Relaxed structures from a DFT study of interstitial H in amorphous Ga-Zn oxide (Ga:Zn = 1:5)

They can include metastable forms and reference structures, such as a clean host or a free molecule. Learned potentials proposed many of the starting structures, and made any amorphous part.

A periodic cell (Ga12HO78Zn60, charge +1), relaxed in r2SCAN:
151
Lattice="12.244 0 0 0 12.244 0 0 0 12.244" pbc="T T T"
Zn 0.109 9.16 0.015
Zn 10.872 1.932 0.116
O 2.789 9.77 0.051
Ga 0.956 3.524 0.205
O 7.782 10.319 0.248
O 5.148 12.03 0.239
Zn 7.68 2.358 0.342
Ga 3.807 8.275 0.449
Zn 5.856 10.237 0.444
O 0.871 5.279 0.679
Ga 8.834 8.92 0.824
O 10.556 9.519 1.001
Zn 2.792 5.63 1.08
O 0.881 11.903 1.145
O 9.386 2.35 1.191
Zn 5.942 4.366 1.151
Zn 11.409 6.226 1.188
Zn 11.23 11.41 1.287
O 9.656 5.509 1.433
O 0.351 2.514 1.619
O 4.169 4.562 1.743
O 5.2 8.882 1.674
O 3.293 1.444 1.759
Zn 2.185 10.486 1.782
O 6.407 2.442 1.935
O 2.998 7.344 1.916
O 0.742 9.236 1.877
Zn 5.297 0.746 1.988
Ga 1.467 1.087 2.102
O 6.506 5.933 2.437
O 9.66 11.858 2.359
O 8.205 8.89 2.598
Ga 9.429 1.381 2.744
Zn 6.502 7.837 2.71
Zn 11.335 8.992 2.815
Zn 3.558 3.057 2.852
Zn 8.435 5.613 2.852
O 11.792 7.017 2.897
Zn 8.038 10.94 2.91
O 6.118 11.445 2.877
Zn 1.461 7.67 2.958
Zn 4.902 9.922 3.32
Zn 4.855 5.465 3.415
Zn 0.092 3.441 3.479
O 3.132 10.635 3.505
O 10.794 2.114 3.747
O 1.969 3.846 3.775
O 1.285 0.799 3.863
Ga 6.805 2.871 3.86
O 8.019 1.43 3.995
O 5.052 3.517 4.094
O 8.038 4.229 4.224
Zn 10.782 6.375 4.367
Zn 8.92 8.578 4.423
O 8.811 6.69 4.517
O 5.96 8.648 4.506
O 4.595 0.962 4.618
O 10.763 9.194 4.633
Zn 2.874 0.114 4.65
O 11.257 4.533 4.736
O 3.645 6.193 4.696
Zn 11.916 0.957 4.849
Zn 9.697 3.387 4.845
O 1.27 8.268 4.822
Zn 6.154 12.016 4.767
O 8.016 11.08 4.943
Zn 2.404 9.722 5.082
Ga 2.542 4.839 5.194
Zn 4.757 7.525 5.593
Zn 8.841 0.567 5.674
Zn 7.603 5.587 5.682
Ga 4.762 2.392 5.82
Zn 6.966 9.658 5.949
O 6.558 2.81 6.002
Ga 12.151 8.498 5.976
O 10.691 12.222 5.981
Zn 10.077 10.429 6.085
O 11.247 6.905 6.31
O 2.136 11.382 6.256
O 3.553 3.705 6.402
O 3.677 8.926 6.421
O 5.61 10.974 6.432
O 0.44 1.779 6.48
O 9.409 2.464 6.521
O 1.343 4.937 6.632
Zn 11.631 4.921 6.611
O 5.908 6.206 6.58
O 8.707 9.101 6.72
Zn 1.787 2.92 7.117
O 11.804 9.956 7.107
Zn 3.796 10.924 7.117
Zn 0.359 11.893 7.093
Ga 7.745 2.534 7.339
Zn 9.662 7.409 7.288
O 4.523 1.296 7.4
Zn 4.551 5.124 7.465
O 8.458 5.928 7.479
O 7.806 0.667 7.572
Zn 11.061 2.018 7.554
Zn 5.958 0.093 7.746
O 1.143 8.01 7.987
Ga 2.929 8.446 8.015
Zn 1.545 6.12 8.129
O 10.996 3.966 8.169
Zn 6.847 6.867 8.202
O 3.533 6.721 8.374
O 11.864 0.539 8.782
Zn 9.162 4.637 8.756
Zn 8.685 9.476 8.831
O 7.67 3.389 8.925
Zn 11.984 9.057 8.888
Zn 4.133 2.232 8.975
O 2.169 2.538 8.96
O 10.22 8.197 9.034
O 6.933 8.673 9.004
O 3.456 9.977 9
O 4.469 4.27 9.245
Zn 8.204 0.187 9.354
Zn 5.377 9.756 9.639
O 6.127 11.57 9.553
O 1.107 5.308 9.821
O 9.35 10.995 9.789
Zn 0.892 1.475 9.912
Zn 11.617 4.386 9.967
O 6.285 6.16 9.975
Zn 2.645 4.105 10.061
Zn 6.304 4.131 10.109
Zn 4.386 6.378 10.127
Zn 11.241 11.508 10.117
O 9.903 5.257 10.477
O 0.338 10.059 10.469
Zn 2.316 10.535 10.596
O 4.919 1.938 10.706
Zn 10.203 7.208 10.665
Zn 6.911 7.781 10.904
Ga 5.936 0.462 10.995
O 2.045 0.298 11.096
O 12.059 2.826 11.112
O 7.736 0.941 11.193
Zn 1.242 6.565 11.3
O 5.263 8.748 11.327
O 3.181 6.775 11.55
O 10.705 0.083 11.837
O 2.633 3.34 11.82
O 11.811 7.35 11.755
Zn 8.903 11.656 11.818
H 1.504 0.047 11.905
O 7.136 4.145 11.916
O 8.563 7.537 11.852
Zn 3.467 1.573 11.989
Zn 8.724 5.277 12.057

A periodic cell (Ga12HO78Zn60, charge +1), relaxed in HSE06:
151
Lattice="12.244 0 0 0 12.244 0 0 0 12.244" pbc="T T T"
O 2.795 9.771 0.049
Zn 10.867 1.932 0.099
Ga 0.957 3.525 0.207
O 7.771 10.322 0.239
O 5.155 12.033 0.248
Zn 7.679 2.364 0.354
Ga 3.8 8.276 0.443
Zn 5.847 10.233 0.447
O 0.877 5.275 0.676
Ga 8.813 8.93 0.817
O 10.53 9.531 0.966
Zn 2.801 5.639 1.079
O 0.879 11.917 1.141
O 9.391 2.341 1.186
Zn 5.945 4.36 1.172
Zn 11.409 6.217 1.174
Zn 11.227 11.416 1.277
O 9.656 5.495 1.429
O 0.363 2.523 1.624
O 5.191 8.877 1.673
O 3.29 1.439 1.769
O 4.166 4.561 1.75
Zn 2.167 10.485 1.776
O 6.412 2.442 1.949
O 2.975 7.358 1.9
O 0.708 9.257 1.853
Zn 5.299 0.743 1.996
Ga 1.465 1.091 2.102
O 6.503 5.939 2.447
O 9.664 11.861 2.365
O 8.201 8.897 2.594
Ga 9.44 1.383 2.738
Zn 6.494 7.845 2.713
Zn 8.425 5.6 2.844
Zn 11.289 8.976 2.76
Zn 3.557 3.057 2.857
O 11.771 7.025 2.882
Zn 1.437 7.701 2.933
Zn 8.039 10.951 2.932
O 6.113 11.444 2.896
Zn 4.893 9.918 3.313
Zn 4.86 5.441 3.427
Zn 0.102 3.444 3.48
O 3.119 10.614 3.511
O 10.798 2.118 3.742
O 1.976 3.843 3.797
O 1.275 0.789 3.854
Ga 6.813 2.865 3.875
O 8.04 1.437 3.988
O 5.06 3.504 4.099
O 8.038 4.227 4.233
Zn 10.778 6.355 4.35
Zn 8.885 8.569 4.432
O 8.82 6.684 4.497
O 5.958 8.647 4.517
Zn 2.858 0.095 4.641
O 4.575 0.959 4.628
O 10.726 9.22 4.583
O 11.262 4.529 4.739
O 3.659 6.182 4.708
Zn 11.915 0.968 4.849
Zn 9.7 3.381 4.84
O 1.253 8.285 4.8
Zn 6.134 12.014 4.78
O 8.012 11.093 4.962
Zn 2.403 9.715 5.109
Ga 2.556 4.835 5.206
Zn 4.754 7.523 5.609
Zn 8.849 0.583 5.673
Zn 7.619 5.605 5.681
Ga 4.761 2.381 5.822
Ga 12.07 8.535 5.851
O 6.563 2.765 5.987
Zn 6.949 9.675 5.96
O 10.697 12.218 5.985
Zn 10.055 10.439 6.073
O 11.256 6.927 6.285
O 2.131 11.381 6.263
O 3.565 3.7 6.405
O 3.661 8.915 6.446
O 5.594 10.978 6.447
O 0.444 1.785 6.476
O 9.411 2.468 6.524
O 1.365 4.945 6.644
Zn 11.658 4.942 6.601
O 5.923 6.204 6.583
O 8.703 9.09 6.69
Zn 1.792 2.92 7.123
O 11.809 9.921 7.07
Zn 3.78 10.917 7.138
Zn 0.346 11.887 7.089
Ga 7.746 2.531 7.33
Zn 9.681 7.417 7.289
O 4.536 1.301 7.407
Zn 11.072 2.029 7.549
Zn 4.565 5.116 7.472
O 8.476 5.94 7.474
O 7.81 0.675 7.578
Zn 5.966 0.097 7.749
Zn 1.583 6.116 8.15
Ga 2.955 8.443 8.059
O 11.009 3.978 8.156
Zn 6.86 6.86 8.205
O 1.202 7.994 8.178
O 3.579 6.715 8.367
Zn 9.176 4.638 8.742
O 11.87 0.542 8.781
Zn 8.69 9.472 8.837
O 7.673 3.401 8.902
Zn 11.988 9.047 8.867
Zn 4.138 2.23 8.98
O 2.177 2.527 8.959
O 10.217 8.203 9.035
O 6.94 8.674 9
O 3.48 9.99 9.011
O 4.479 4.267 9.261
Zn 8.189 0.196 9.363
Zn 5.395 9.766 9.649
O 6.137 11.583 9.562
O 1.123 5.281 9.829
O 9.341 11.007 9.778
Zn 0.9 1.472 9.914
Zn 11.622 4.384 9.96
O 6.3 6.158 9.975
Zn 2.653 4.079 10.075
Zn 6.322 4.136 10.11
Zn 4.397 6.365 10.126
Zn 11.23 11.516 10.114
O 9.907 5.259 10.468
O 0.324 10.075 10.458
Zn 2.302 10.533 10.599
O 4.909 1.92 10.712
Zn 10.202 7.209 10.666
Zn 6.908 7.781 10.898
Ga 5.934 0.462 11.005
O 2.037 0.295 11.104
O 12.062 2.831 11.116
O 7.727 0.948 11.2
Zn 1.248 6.55 11.289
O 5.267 8.75 11.329
O 3.194 6.768 11.55
O 11.817 7.343 11.745
O 10.695 0.086 11.835
O 2.629 3.325 11.833
Zn 8.894 11.656 11.807
H 1.499 0.049 11.911
O 7.133 4.147 11.927
O 8.56 7.544 11.853
Zn 3.462 1.56 11.996
Zn 8.73 5.275 12.048
Zn 0.085 9.16 12.232

A periodic cell (Ga12HO78Zn60, charge +1), relaxed in r2SCAN:
151
Lattice="12.244 0 0 0 12.244 0 0 0 12.244" pbc="T T T"
Zn 10.861 1.94 0.112
O 2.729 9.76 0.06
Ga 0.984 3.516 0.202
O 10.212 9.776 0.235
O 5.059 12.15 0.257
Zn 7.683 2.33 0.353
Ga 3.75 8.28 0.418
O 0.881 5.259 0.701
Ga 8.695 8.903 0.664
Zn 5.846 10.469 0.765
O 0.979 12.033 0.998
Zn 2.785 5.674 1.085
O 9.393 2.423 1.2
Zn 5.937 4.363 1.169
Zn 11.496 6.234 1.328
Zn 11.279 11.309 1.265
O 9.714 5.56 1.507
O 0.354 2.565 1.645
O 5.17 8.871 1.601
Zn 2.018 10.456 1.729
O 3.303 1.507 1.79
O 4.17 4.63 1.78
O 0.212 9.701 1.762
O 2.88 7.438 1.922
O 6.399 2.463 1.977
Zn 5.233 0.818 2.062
Ga 1.474 1.131 2.077
O 9.643 11.841 2.278
O 6.515 5.93 2.499
O 8.167 8.94 2.468
Zn 6.484 7.838 2.646
Ga 9.448 1.369 2.695
Zn 3.545 3.109 2.85
O 6.068 11.386 2.791
Zn 8.446 5.567 2.884
Zn 8.049 10.985 2.94
O 12.124 6.861 3.062
Zn 11.962 8.861 3.314
Zn 4.799 9.843 3.308
O 3.047 10.588 3.441
Zn 0.056 3.453 3.469
Zn 4.879 5.435 3.478
Zn 1.864 7.143 3.469
O 10.785 2.102 3.735
O 1.225 0.724 3.81
O 1.947 3.812 3.802
Ga 6.801 2.837 3.902
O 8.051 1.415 3.957
O 5.037 3.523 4.141
Zn 9.035 8.554 4.143
O 8.008 4.22 4.291
Zn 10.841 6.381 4.433
O 8.866 6.7 4.5
O 5.92 8.616 4.452
Zn 2.825 0.099 4.575
O 4.565 0.913 4.56
O 3.433 6.217 4.598
O 10.736 9.1 4.736
Zn 11.887 0.93 4.831
Zn 9.69 3.355 4.844
O 11.245 4.513 4.774
O 1.152 8.454 4.801
Zn 6.08 11.921 4.756
O 7.932 11.087 4.924
Zn 2.434 9.805 5.138
Ga 2.543 4.718 5.254
Zn 8.841 0.527 5.647
Zn 4.729 7.5 5.566
Zn 7.625 5.629 5.676
Ga 4.722 2.282 5.836
Zn 6.973 9.609 5.926
O 10.679 12.152 5.943
O 6.532 2.587 5.981
Zn 10.093 10.35 6.137
Ga 0.049 8.409 6.272
O 2.11 11.437 6.255
O 0.393 1.796 6.448
O 3.562 3.628 6.43
O 11.273 6.865 6.391
O 3.632 8.867 6.353
O 5.561 10.908 6.427
O 9.393 2.416 6.507
O 5.854 6.181 6.522
O 1.357 4.921 6.678
Zn 11.633 4.875 6.652
O 8.67 9.136 6.807
Zn 0.314 11.905 7.097
Zn 1.744 2.876 7.166
O 11.806 9.966 7.189
Zn 3.754 11.211 7.232
Ga 7.741 2.485 7.339
Zn 9.633 7.438 7.272
O 4.458 1.086 7.398
O 8.431 5.942 7.47
O 7.852 0.633 7.636
Zn 11.036 2.016 7.574
Zn 4.588 5.118 7.55
Zn 6.059 12.223 7.747
O 1.145 8.012 7.918
Ga 2.96 8.501 7.991
O 10.949 3.945 8.189
Zn 1.602 6.109 8.178
Zn 6.819 6.855 8.198
O 3.533 6.77 8.414
O 11.861 0.572 8.774
Zn 9.113 4.643 8.78
O 7.629 3.384 8.893
Zn 8.651 9.487 8.857
Zn 4.125 2.142 8.955
O 2.174 2.516 8.976
O 6.912 8.644 9.035
Zn 11.921 9.061 8.956
O 3.433 10.036 8.963
O 10.199 8.156 9.064
O 4.457 4.143 9.179
Zn 8.278 0.265 9.443
O 6.077 11.54 9.583
Zn 5.369 9.75 9.721
O 9.386 11.012 9.73
O 1.101 5.288 9.832
Zn 0.897 1.468 9.947
O 6.231 6.083 9.914
Zn 11.602 4.367 9.977
Zn 2.692 4.108 10.069
Zn 6.239 4.079 10.134
Zn 11.256 11.553 10.135
Zn 4.397 6.668 10.202
O 0.351 10.078 10.435
O 9.882 5.207 10.503
Zn 2.304 10.558 10.605
O 4.996 1.954 10.672
Zn 10.142 7.163 10.696
Zn 6.864 7.72 10.884
O 2.104 0.303 11.048
Ga 5.966 0.447 11.01
O 12.079 2.829 11.12
O 5.044 8.438 11.14
O 7.766 0.867 11.266
Zn 1.159 6.538 11.328
O 3.073 6.724 11.601
O 10.732 0.129 11.834
O 2.665 3.314 11.822
O 11.738 7.306 11.828
Zn 9.004 11.413 11.799
H 1.573 0.084 11.913
O 7.136 4.129 11.944
O 8.46 7.379 11.866
Zn 3.517 1.544 11.97
Zn 8.749 5.245 12.134
Zn 12.066 9.181 12.144
O 7.539 10.186 12.211

A periodic cell (Ga12HO78Zn60, charge +1), relaxed in HSE06:
151
Lattice="12.244 0 0 0 12.244 0 0 0 12.244" pbc="T T T"
Zn 10.854 1.935 0.1
O 2.723 9.752 0.06
Ga 0.977 3.516 0.205
O 10.204 9.777 0.239
O 5.064 12.142 0.262
Zn 7.682 2.336 0.352
Ga 3.744 8.279 0.42
O 0.883 5.255 0.701
Ga 8.69 8.908 0.662
Zn 5.85 10.463 0.77
O 0.977 12.042 1.003
Zn 2.796 5.672 1.074
O 9.392 2.413 1.194
Zn 5.945 4.355 1.186
Zn 11.493 6.233 1.325
Zn 11.269 11.311 1.271
O 9.709 5.556 1.506
O 0.362 2.571 1.649
O 5.162 8.868 1.6
Zn 2.007 10.459 1.723
O 3.3 1.505 1.793
O 4.17 4.62 1.779
O 0.199 9.712 1.76
O 2.885 7.428 1.92
O 6.403 2.461 1.986
Zn 5.234 0.817 2.055
Ga 1.472 1.136 2.078
O 9.635 11.851 2.283
O 6.512 5.933 2.504
O 8.162 8.94 2.461
Zn 6.476 7.843 2.649
Ga 9.447 1.376 2.694
O 6.063 11.388 2.8
Zn 3.545 3.106 2.854
Zn 8.441 5.56 2.886
Zn 8.046 10.992 2.95
O 12.127 6.859 3.059
Zn 11.976 8.851 3.31
Zn 4.798 9.842 3.302
O 3.043 10.579 3.444
Zn 0.06 3.455 3.473
Zn 4.875 5.419 3.474
Zn 1.869 7.136 3.467
O 10.783 2.106 3.731
O 1.222 0.732 3.806
O 1.952 3.811 3.815
Ga 6.804 2.836 3.91
O 8.058 1.423 3.956
O 5.042 3.516 4.145
Zn 9.035 8.537 4.123
O 8.005 4.217 4.3
Zn 10.853 6.38 4.44
O 8.875 6.692 4.492
O 5.92 8.616 4.456
Zn 2.815 0.089 4.565
O 4.552 0.915 4.571
O 3.438 6.208 4.602
O 10.729 9.087 4.715
Zn 11.886 0.941 4.83
Zn 9.689 3.35 4.845
O 11.242 4.51 4.777
O 1.155 8.451 4.8
Zn 6.074 11.931 4.759
O 7.929 11.098 4.928
Zn 2.433 9.803 5.143
Ga 2.557 4.712 5.259
Zn 8.851 0.53 5.648
Zn 4.731 7.499 5.569
Zn 7.631 5.639 5.679
Ga 4.724 2.276 5.84
Zn 6.971 9.629 5.928
O 10.686 12.144 5.938
O 6.533 2.565 5.981
Zn 10.109 10.337 6.111
Ga 0.064 8.4 6.271
O 2.109 11.434 6.254
O 3.572 3.624 6.431
O 11.285 6.866 6.393
O 3.633 8.865 6.353
O 5.556 10.92 6.431
O 0.396 1.795 6.451
O 9.393 2.413 6.511
O 5.856 6.184 6.531
Zn 11.65 4.874 6.646
O 1.373 4.92 6.682
O 8.672 9.141 6.801
Zn 0.306 11.903 7.097
Zn 1.747 2.877 7.168
O 11.812 9.951 7.175
Zn 3.748 11.226 7.236
Ga 7.743 2.481 7.335
Zn 9.643 7.447 7.266
O 4.459 1.089 7.406
O 8.441 5.955 7.467
O 7.849 0.641 7.648
Zn 11.041 2.015 7.572
Zn 4.591 5.117 7.56
Zn 6.06 12.23 7.75
O 1.155 8.013 7.912
Ga 2.963 8.506 7.986
O 10.957 3.945 8.183
Zn 1.615 6.113 8.18
Zn 6.829 6.858 8.199
O 3.536 6.781 8.415
O 11.865 0.571 8.779
Zn 9.124 4.646 8.767
Zn 8.662 9.483 8.849
O 7.629 3.402 8.873
Zn 11.926 9.054 8.944
Zn 4.122 2.149 8.959
O 2.173 2.517 8.976
O 6.916 8.649 9.034
O 3.43 10.034 8.961
O 10.203 8.154 9.063
O 4.46 4.147 9.191
Zn 8.256 0.254 9.452
O 6.076 11.545 9.586
Zn 5.371 9.75 9.712
O 9.378 11.014 9.731
O 1.104 5.289 9.829
Zn 0.899 1.471 9.949
O 6.23 6.096 9.911
Zn 11.603 4.367 9.971
Zn 2.689 4.099 10.077
Zn 6.254 4.101 10.127
Zn 11.247 11.551 10.135
Zn 4.399 6.693 10.2
O 0.34 10.072 10.426
O 9.884 5.213 10.494
Zn 2.289 10.554 10.609
O 4.976 1.932 10.676
Zn 10.143 7.165 10.699
Zn 6.864 7.729 10.877
Ga 5.956 0.442 11.015
O 2.089 0.297 11.056
O 12.075 2.836 11.124
O 5.043 8.447 11.143
O 7.749 0.868 11.269
Zn 1.161 6.523 11.334
O 3.078 6.727 11.602
O 10.73 0.125 11.834
O 2.65 3.308 11.826
O 11.744 7.307 11.826
Zn 9.004 11.408 11.794
H 1.564 0.084 11.917
O 7.134 4.133 11.947
O 8.459 7.39 11.864
Zn 3.505 1.539 11.973
Zn 8.753 5.25 12.126
Zn 12.053 9.181 12.143
O 7.538 10.186 12.215

A periodic cell (Ga12HO78Zn60, charge +1), relaxed in r2SCAN:
151
Lattice="12.244 0 0 0 12.244 0 0 0 12.244" pbc="T T T"
O 2.856 9.822 0.03
Zn 10.856 1.938 0.09
O 7.753 10.276 0.133
Ga 0.954 3.53 0.178
Zn 7.641 2.344 0.321
O 5.13 12.119 0.262
Ga 3.817 8.292 0.413
O 0.852 5.275 0.686
Ga 8.82 8.923 0.799
Zn 5.954 10.475 0.782
O 10.537 9.529 0.99
Zn 5.918 4.369 1.126
Zn 2.778 5.675 1.067
O 0.861 11.899 1.133
O 9.36 2.353 1.152
Zn 11.383 6.207 1.178
Zn 11.215 11.416 1.263
O 9.638 5.471 1.416
O 0.328 2.519 1.59
O 5.247 8.895 1.593
O 3.256 1.47 1.742
O 4.147 4.584 1.724
Zn 2.173 10.483 1.74
O 0.744 9.211 1.816
O 6.392 2.46 1.932
O 3.055 7.383 1.935
Zn 5.23 0.816 2.052
Ga 1.438 1.093 2.081
O 9.643 11.874 2.325
O 6.495 5.925 2.422
O 8.191 8.916 2.574
Ga 9.411 1.401 2.712
Zn 6.51 7.825 2.672
Zn 3.512 3.093 2.821
Zn 8.422 5.586 2.836
Zn 11.359 8.995 2.804
O 6.106 11.401 2.791
O 11.792 7.015 2.874
Zn 1.469 7.662 2.926
Zn 8.072 10.95 2.954
Zn 4.862 9.849 3.319
Zn 0.065 3.457 3.446
Zn 4.838 5.469 3.399
O 3.125 10.619 3.469
O 10.775 2.125 3.721
O 1.263 0.793 3.841
O 1.937 3.858 3.759
Ga 6.785 2.869 3.86
O 8.006 1.425 3.96
O 5.022 3.51 4.075
O 8.014 4.226 4.234
Zn 10.784 6.387 4.35
Zn 8.932 8.569 4.392
O 4.589 0.938 4.52
O 8.803 6.687 4.481
O 5.946 8.624 4.472
Zn 2.854 0.099 4.609
O 10.761 9.194 4.611
O 11.238 4.539 4.721
O 3.627 6.185 4.685
Zn 6.122 11.982 4.73
Zn 11.893 0.962 4.823
Zn 9.684 3.39 4.838
O 1.253 8.279 4.783
O 7.963 11.099 4.936
Zn 2.394 9.723 5.063
Ga 2.532 4.827 5.187
Zn 4.736 7.515 5.581
Zn 8.822 0.566 5.651
Zn 7.593 5.609 5.663
Ga 4.721 2.355 5.773
Zn 6.947 9.642 5.936
O 10.669 12.214 5.946
O 6.524 2.726 5.966
Ga 12.189 8.476 6.007
Zn 10.092 10.413 6.073
O 2.115 11.383 6.218
O 11.234 6.905 6.29
O 3.534 3.676 6.376
O 3.666 8.93 6.39
O 5.584 10.953 6.397
O 0.415 1.779 6.455
O 9.381 2.446 6.5
O 1.337 4.945 6.624
Zn 11.626 4.927 6.596
O 5.893 6.207 6.562
O 8.697 9.101 6.684
Zn 1.759 2.922 7.105
O 11.801 9.961 7.098
Zn 3.769 10.965 7.116
Zn 0.348 11.905 7.068
O 4.455 1.202 7.327
Ga 7.714 2.517 7.315
Zn 9.649 7.412 7.266
Zn 11.04 2.017 7.536
Zn 4.552 5.126 7.478
O 8.451 5.929 7.453
O 7.781 0.652 7.565
Zn 5.946 0.059 7.727
O 1.124 8.007 7.908
Ga 2.918 8.459 7.983
O 10.973 3.961 8.139
Zn 1.562 6.116 8.131
Zn 6.839 6.858 8.19
O 3.53 6.747 8.398
Zn 9.135 4.624 8.731
O 11.854 0.542 8.76
Zn 8.676 9.477 8.816
Zn 4.098 2.191 8.896
O 2.144 2.552 8.943
O 7.645 3.381 8.893
Zn 11.977 9.049 8.872
O 10.212 8.192 9.013
O 6.939 8.668 9
O 3.431 9.989 8.974
O 4.473 4.176 9.157
Zn 8.197 0.193 9.343
O 6.094 11.538 9.544
Zn 5.366 9.736 9.68
O 1.098 5.289 9.801
O 9.351 11 9.756
Zn 0.879 1.491 9.895
Zn 11.608 4.375 9.933
O 6.277 6.13 9.932
Zn 2.7 4.134 10.037
Zn 6.253 4.136 10.07
Zn 11.24 11.511 10.093
Zn 4.423 6.686 10.176
O 9.882 5.234 10.452
O 0.328 10.045 10.453
O 4.873 1.897 10.638
Zn 10.168 7.183 10.633
Zn 2.306 10.54 10.582
Zn 6.932 7.753 10.888
Ga 5.907 0.451 10.969
O 2.016 0.296 11.077
O 12.044 2.83 11.094
O 5.119 8.452 11.144
O 7.71 0.923 11.174
Zn 1.185 6.543 11.282
O 3.087 6.757 11.57
O 11.76 7.33 11.739
O 10.691 0.084 11.812
O 2.626 3.338 11.788
Zn 8.896 11.643 11.784
H 1.476 0.048 11.886
O 7.102 4.127 11.886
O 8.559 7.518 11.853
Zn 3.451 1.57 11.958
Zn 8.712 5.226 12.036
Zn 0.055 9.142 12.225

A periodic cell (Ga12HO78Zn60, charge +1), relaxed in HSE06:
151
Lattice="12.244 0 0 0 12.244 0 0 0 12.244" pbc="T T T"
O 2.852 9.818 0.027
Zn 10.854 1.939 0.078
O 7.743 10.285 0.137
Ga 0.955 3.531 0.179
Zn 7.641 2.349 0.333
O 5.134 12.117 0.271
Ga 3.81 8.293 0.406
O 0.858 5.271 0.685
Ga 8.799 8.932 0.794
Zn 5.951 10.475 0.798
O 10.512 9.542 0.95
O 9.363 2.341 1.149
Zn 5.92 4.364 1.145
Zn 2.787 5.683 1.067
O 0.861 11.912 1.129
Zn 11.384 6.2 1.161
Zn 11.214 11.422 1.253
O 9.638 5.46 1.409
O 0.34 2.526 1.594
O 5.237 8.893 1.594
O 4.144 4.582 1.732
Zn 2.156 10.479 1.736
O 3.253 1.464 1.753
O 0.708 9.233 1.794
O 6.395 2.459 1.944
O 3.029 7.399 1.918
Zn 5.229 0.813 2.058
Ga 1.436 1.097 2.081
O 9.65 11.875 2.336
O 6.491 5.932 2.43
O 8.191 8.92 2.574
Ga 9.421 1.4 2.708
Zn 6.501 7.834 2.678
Zn 11.301 8.976 2.736
Zn 3.511 3.092 2.828
Zn 8.409 5.573 2.823
O 6.102 11.396 2.806
O 11.767 7.025 2.858
Zn 1.444 7.699 2.9
Zn 8.073 10.959 2.971
Zn 4.848 9.841 3.315
Zn 0.077 3.456 3.449
Zn 4.844 5.444 3.411
O 3.108 10.596 3.48
O 10.778 2.128 3.716
O 1.254 0.784 3.832
O 1.945 3.854 3.782
Ga 6.792 2.863 3.869
O 8.022 1.43 3.953
O 5.031 3.497 4.08
O 8.015 4.222 4.237
Zn 10.772 6.355 4.325
Zn 8.891 8.559 4.416
O 4.573 0.935 4.53
O 8.809 6.678 4.458
O 5.94 8.624 4.483
Zn 2.839 0.08 4.6
O 10.722 9.231 4.555
O 11.245 4.531 4.725
O 3.642 6.175 4.696
Zn 6.106 11.98 4.739
Zn 11.892 0.973 4.823
Zn 9.688 3.384 4.834
O 1.237 8.295 4.762
O 7.96 11.11 4.952
Zn 2.392 9.714 5.1
Ga 2.548 4.824 5.199
Zn 8.826 0.586 5.65
Zn 4.73 7.511 5.601
Zn 7.607 5.619 5.66
Ga 4.722 2.344 5.777
Ga 12.068 8.535 5.831
Zn 6.925 9.658 5.946
O 6.529 2.694 5.957
O 10.672 12.214 5.952
Zn 10.056 10.432 6.068
O 2.111 11.384 6.228
O 11.241 6.934 6.256
O 3.546 3.67 6.379
O 3.652 8.918 6.421
O 5.568 10.958 6.409
O 0.42 1.784 6.451
O 9.382 2.454 6.503
O 1.362 4.954 6.639
Zn 11.657 4.956 6.585
O 5.908 6.202 6.562
O 8.691 9.081 6.638
O 11.8 9.923 7.05
Zn 1.766 2.923 7.111
Zn 3.754 10.962 7.139
Zn 0.336 11.901 7.065
O 4.467 1.204 7.334
Ga 7.716 2.516 7.31
Zn 9.67 7.417 7.269
O 8.47 5.938 7.446
Zn 11.052 2.031 7.529
Zn 4.567 5.117 7.487
O 7.784 0.661 7.57
Zn 5.954 0.061 7.73
Ga 2.944 8.456 8.035
O 10.99 3.977 8.124
O 1.191 7.991 8.124
Zn 1.603 6.114 8.156
Zn 6.852 6.849 8.189
O 3.588 6.74 8.393
Zn 9.153 4.625 8.715
O 11.858 0.545 8.757
Zn 11.984 9.037 8.843
Zn 8.682 9.47 8.837
Zn 4.104 2.187 8.901
O 2.153 2.54 8.942
O 7.656 3.39 8.875
O 10.206 8.2 9.013
O 6.947 8.668 8.993
O 3.46 10.007 8.988
O 4.489 4.167 9.171
Zn 8.176 0.201 9.353
O 6.109 11.547 9.553
Zn 5.381 9.742 9.687
O 9.341 11.014 9.749
O 1.118 5.259 9.811
Zn 0.886 1.488 9.897
Zn 11.617 4.372 9.924
O 6.297 6.128 9.931
Zn 2.714 4.107 10.052
Zn 6.274 4.138 10.07
Zn 11.23 11.52 10.091
Zn 4.441 6.684 10.181
O 9.89 5.238 10.442
O 0.312 10.065 10.437
O 4.861 1.874 10.644
Zn 10.173 7.186 10.636
Zn 2.291 10.54 10.583
Zn 6.934 7.749 10.88
Ga 5.904 0.447 10.98
O 2.004 0.294 11.086
O 12.047 2.834 11.098
O 5.124 8.451 11.146
O 7.699 0.929 11.183
Zn 1.197 6.527 11.271
O 3.102 6.751 11.57
O 11.772 7.326 11.727
O 10.682 0.088 11.811
O 2.623 3.323 11.802
Zn 8.888 11.647 11.776
H 1.468 0.049 11.893
O 7.101 4.129 11.897
O 8.56 7.529 11.851
Zn 3.443 1.554 11.965
Zn 8.722 5.22 12.024
Zn 0.039 9.146 12.194
